Relaxed structures: Sr2Cu2HfSe5

In Sr2Cu2HfSe5, every Cu atom was replaced by Li, Ag or Au. Each began in the structure of Sr2Cu2HfSe5, and the atoms and the lattice relaxed within its symmetry.

Sr2Li2HfSe5 (C2/m), relaxed in r2SCAN:
{"group": "C2/m", "cell": {"a": 13.757, "b": 4.057, "c": 10.202, "beta": 120.57}, "sites": [["Hf", "2a", 0, 0, 0], ["Li", "4i", 0.0879, 0.5, 0.3397], ["Se", "2d", 0, 0.5, 0.5], ["Se", "4i", 0.1044, 0.5, 0.9364], ["Se", "4i", 0.1679, 0, 0.2853], ["Sr", "4i", 0.1674, 0, 0.731]]}

Sr2Ag2HfSe5 (C2/m), relaxed in r2SCAN:
{"group": "C2/m", "cell": {"a": 13.431, "b": 4.042, "c": 10.698, "beta": 119.62}, "sites": [["Ag", "4i", 0.1578, 0.5, 0.4225], ["Hf", "2a", 0, 0, 0], ["Se", "2d", 0, 0.5, 0.5], ["Se", "4i", 0.1091, 0.5, 0.9452], ["Se", "4i", 0.1705, 0, 0.2691], ["Sr", "4i", 0.1522, 0, 0.7399]]}

Sr2Ag2HfSe5 (C2/m), relaxed in HSE06:
{"group": "C2/m", "cell": {"a": 13.539, "b": 4.044, "c": 10.706, "beta": 120.06}, "sites": [["Ag", "4i", 0.1525, 0.5, 0.4169], ["Hf", "2a", 0, 0, 0], ["Se", "2d", 0, 0.5, 0.5], ["Se", "4i", 0.1084, 0.5, 0.9454], ["Se", "4i", 0.1723, 0, 0.2697], ["Sr", "4i", 0.1532, 0, 0.7398]]}
